Relaxed structures: Ag(001) on Li3PO4(010) (lithiophosphate structure)

The metal film is strained to fit the substrate, and the learned potential PET-MAD placed it. DFT then relaxed the substrate's upper half and the film's two nearest planes, with the rest of the film rigid.

The interface (40 Ag, 36 Li, 48 O and 12 P atoms), relaxed in r2SCAN+rVV10:
136
Lattice="0 6.0561 0 -14.4422 0 0 0 0 28.0988" pbc="T T F"
O -12.506 1.28 5.5
O -7.692 1.28 5.5
O -2.878 1.28 5.5
O -12.505 4.775 5.501
O -7.691 4.775 5.501
O -2.877 4.775 5.501
Li -14.364 1.495 5.554
Li -9.55 1.495 5.554
Li -4.736 1.495 5.554
Li -14.364 4.559 5.559
Li -9.55 4.559 5.559
Li -4.736 4.559 5.559
P -12.002 0 6.186
O -10.448 0.001 6.161
P -7.188 0 6.186
O -5.634 0.001 6.161
P -2.374 0 6.186
O -0.82 0.001 6.161
Li -12.035 3.028 6.254
Li -7.221 3.028 6.254
Li -2.407 3.028 6.254
O -10.067 3.028 6.551
O -5.253 3.028 6.551
O -0.439 3.028 6.551
O -12.467 6.055 7.674
O -7.653 6.055 7.674
O -2.839 6.055 7.674
Li -14.439 0 7.948
Li -9.625 0 7.948
Li -4.811 0 7.948
P -14.391 3.028 8.024
O -12.854 3.029 8.049
P -9.577 3.028 8.024
O -8.04 3.029 8.049
P -4.763 3.028 8.024
O -3.226 3.029 8.049
O -10.096 1.761 8.741
O -5.282 1.761 8.741
O -0.468 1.761 8.741
O -10.096 4.295 8.741
O -5.282 4.295 8.741
O -0.468 4.295 8.741
Li -12.027 1.497 8.813
Li -7.213 1.497 8.813
Li -2.399 1.497 8.813
Li -12.027 4.559 8.813
Li -7.213 4.559 8.813
Li -2.399 4.559 8.813
Li -14.432 1.547 10.622
Li -9.627 1.549 10.617
Li -4.801 1.548 10.611
Li -14.433 4.538 10.623
Li -9.628 4.539 10.615
Li -4.801 4.537 10.611
O -12.501 1.28 10.698
O -7.695 1.28 10.685
O -2.869 1.281 10.679
O -12.497 4.801 10.698
O -7.692 4.802 10.684
O -2.866 4.802 10.679
P -11.985 0.013 11.418
O -10.443 0.018 11.396
P -7.172 0.014 11.399
O -5.632 0.017 11.372
P -2.355 0.014 11.401
O -0.815 0.017 11.392
Li -12.055 3.04 11.508
Li -7.216 3.041 11.468
Li -2.384 3.041 11.467
O -5.265 3.042 11.749
O -10.073 3.047 11.766
O -0.425 3.042 11.769
O -12.478 0.013 12.888
O -7.657 0.014 12.873
O -2.864 0.014 12.864
Li -9.612 0.037 13.177
Li -4.816 0.037 13.169
Li -0.01 0.039 13.206
O -3.22 3.046 13.223
P -9.58 3.065 13.235
P -4.768 3.064 13.22
O -12.877 3.039 13.31
O -8.033 3.044 13.253
P -14.429 3.064 13.261
Li -7.158 1.516 13.927
Li -2.409 1.514 13.926
O -5.273 1.797 13.947
O -10.088 4.349 13.925
O -5.261 4.351 13.908
O -0.508 4.352 13.925
Li -7.153 4.551 13.931
Li -2.396 4.559 13.932
Li -11.986 1.512 13.96
O -10.104 1.798 13.953
O -0.533 1.8 13.965
Li -11.983 4.553 13.962
Ag -9.919 1.982 16.433
Ag -9.917 5.024 16.438
Ag -4.156 2.015 16.452
Ag -1.241 2.043 16.478
Ag -4.145 5.064 16.469
Ag -1.248 5.08 16.512
Ag -12.809 2.086 16.612
Ag -7.045 2.094 16.635
Ag -12.808 5.142 16.616
Ag -7.045 5.144 16.642
Ag -2.704 0.544 18.413
Ag -2.706 3.549 18.415
Ag -14.28 0.569 18.495
Ag -11.336 0.554 18.463
Ag -8.516 0.558 18.474
Ag -5.558 0.564 18.491
Ag -14.275 3.587 18.488
Ag -11.341 3.577 18.46
Ag -8.513 3.578 18.47
Ag -5.56 3.588 18.483
Ag -12.812 2.072 20.445
Ag -9.923 2.072 20.445
Ag -7.035 2.072 20.445
Ag -4.146 2.072 20.445
Ag -1.258 2.072 20.445
Ag -12.812 5.101 20.445
Ag -9.923 5.101 20.445
Ag -7.035 5.101 20.445
Ag -4.146 5.101 20.445
Ag -1.258 5.101 20.445
Ag -14.256 0.558 22.482
Ag -11.367 0.558 22.482
Ag -8.479 0.558 22.482
Ag -5.59 0.558 22.482
Ag -2.702 0.558 22.482
Ag -14.256 3.587 22.482
Ag -11.367 3.587 22.482
Ag -8.479 3.587 22.482
Ag -5.59 3.587 22.482
Ag -2.702 3.587 22.482

The substrate's slab alone (36 Li, 48 O and 12 P atoms), relaxed in r2SCAN+rVV10:
96
Lattice="0 6.0561 0 -14.4422 0 0 0 0 28.0988" pbc="T T F"
O -12.506 1.28 5.5
O -7.692 1.28 5.5
O -2.878 1.28 5.5
O -12.505 4.775 5.501
O -7.691 4.775 5.501
O -2.877 4.775 5.501
Li -14.364 1.495 5.554
Li -9.55 1.495 5.554
Li -4.736 1.495 5.554
Li -14.364 4.559 5.559
Li -9.55 4.559 5.559
Li -4.736 4.559 5.559
P -12.002 0 6.186
O -10.448 0.001 6.161
P -7.188 0 6.186
O -5.634 0.001 6.161
P -2.374 0 6.186
O -0.82 0.001 6.161
Li -12.035 3.028 6.254
Li -7.221 3.028 6.254
Li -2.407 3.028 6.254
O -10.067 3.028 6.551
O -5.253 3.028 6.551
O -0.439 3.028 6.551
O -12.467 6.055 7.674
O -7.653 6.055 7.674
O -2.839 6.055 7.674
Li -14.439 0 7.948
Li -9.625 0 7.948
Li -4.811 0 7.948
P -14.391 3.028 8.024
O -12.854 3.029 8.049
P -9.577 3.028 8.024
O -8.04 3.029 8.049
P -4.763 3.028 8.024
O -3.226 3.029 8.049
O -10.096 1.761 8.741
O -5.282 1.761 8.741
O -0.468 1.761 8.741
O -10.096 4.295 8.741
O -5.282 4.295 8.741
O -0.468 4.295 8.741
Li -12.027 1.497 8.813
Li -7.213 1.497 8.813
Li -2.399 1.497 8.813
Li -12.027 4.559 8.813
Li -7.213 4.559 8.813
Li -2.399 4.559 8.813
Li -14.434 1.531 10.603
Li -9.62 1.531 10.603
Li -4.806 1.531 10.603
Li -14.434 4.525 10.603
Li -9.62 4.525 10.603
Li -4.806 4.525 10.603
O -12.503 1.267 10.675
O -7.689 1.267 10.675
O -2.875 1.267 10.675
O -12.503 4.789 10.675
O -7.689 4.789 10.675
O -2.875 4.789 10.675
P -11.984 0 11.391
O -10.447 0.001 11.368
P -7.17 0 11.391
O -5.633 0.001 11.368
P -2.356 0 11.391
O -0.819 0.001 11.368
Li -12.037 3.027 11.467
Li -7.223 3.027 11.467
Li -2.409 3.027 11.467
O -10.06 3.028 11.741
O -5.246 3.028 11.741
O -0.432 3.028 11.741
O -12.474 0 12.865
O -7.66 0 12.865
O -2.846 0 12.865
Li -9.627 0 13.162
Li -4.813 0 13.162
Li 0.001 0 13.162
P -14.411 3.029 13.229
P -9.596 3.029 13.229
P -4.782 3.029 13.229
O -12.856 3.029 13.258
O -8.042 3.029 13.258
O -3.228 3.029 13.258
Li -11.958 1.532 13.862
Li -7.144 1.532 13.862
Li -2.33 1.532 13.862
O -10.101 1.748 13.915
O -5.287 1.748 13.915
O -0.473 1.748 13.915
O -10.102 4.309 13.914
O -5.288 4.309 13.914
O -0.474 4.309 13.914
Li -11.959 4.525 13.863
Li -7.145 4.525 13.863
Li -2.331 4.525 13.863

The strained film alone (40 Ag atoms), relaxed in r2SCAN+rVV10:
40
Lattice="0 6.0561 0 -14.4422 0 0 0 0 28.0988" pbc="T T F"
Ag -12.84 2.653 16.19
Ag -9.952 2.653 16.19
Ag -7.063 2.653 16.19
Ag -4.175 2.653 16.19
Ag -1.286 2.653 16.19
Ag -12.84 5.681 16.19
Ag -9.952 5.681 16.19
Ag -7.063 5.681 16.19
Ag -4.175 5.681 16.19
Ag -1.286 5.681 16.19
Ag -14.284 1.139 18.121
Ag -11.396 1.139 18.121
Ag -8.507 1.139 18.121
Ag -5.619 1.139 18.121
Ag -2.73 1.139 18.121
Ag -14.284 4.168 18.121
Ag -11.396 4.168 18.121
Ag -8.507 4.168 18.121
Ag -5.619 4.168 18.121
Ag -2.73 4.168 18.121
Ag -12.838 2.655 20.099
Ag -9.95 2.655 20.099
Ag -7.061 2.655 20.099
Ag -4.173 2.655 20.099
Ag -1.284 2.655 20.099
Ag -12.838 5.683 20.099
Ag -9.95 5.683 20.099
Ag -7.061 5.683 20.099
Ag -4.173 5.683 20.099
Ag -1.284 5.683 20.099
Ag -14.282 1.141 22.137
Ag -11.394 1.141 22.137
Ag -8.505 1.141 22.137
Ag -5.617 1.141 22.137
Ag -2.728 1.141 22.137
Ag -14.282 4.169 22.137
Ag -11.394 4.169 22.137
Ag -8.505 4.169 22.137
Ag -5.617 4.169 22.137
Ag -2.728 4.169 22.137
